Relaxed crystal structures

Mg2Ir6B (Fm-3m), relaxed in r2SCAN:
{"group": "Fm-3m", "cell": {"a": 7.948}, "sites": [["Mg", "8c", 0.25, 0.25, 0.25], ["Ir", "24e", 0.2603, 0, 0], ["B", "4a", 0, 0, 0]]}

SrIr2GaSi (P4/nmm), relaxed in r2SCAN:
{"group": "P4/nmm", "origin": 2, "cell": {"a": 4.204, "c": 10.223}, "sites": [["Sr", "2c", 0.25, 0.25, 0.2497], ["Ir", "2a", 0.75, 0.25, 0], ["Ir", "2c", 0.25, 0.25, 0.6422], ["Ga", "2b", 0.75, 0.25, 0.5], ["Si", "2c", 0.25, 0.25, 0.8804]]}

SrIr2GaSi (I4mm), relaxed in r2SCAN:
{"group": "I4mm", "cell": {"a": 4.204, "c": 10.472}, "sites": [["Sr", "2a", 0, 0, 0], ["Ir", "4b", 0, 0.5, 0.2442], ["Ga", "2a", 0, 0, 0.3727], ["Si", "2a", 0, 0, 0.6407]]}
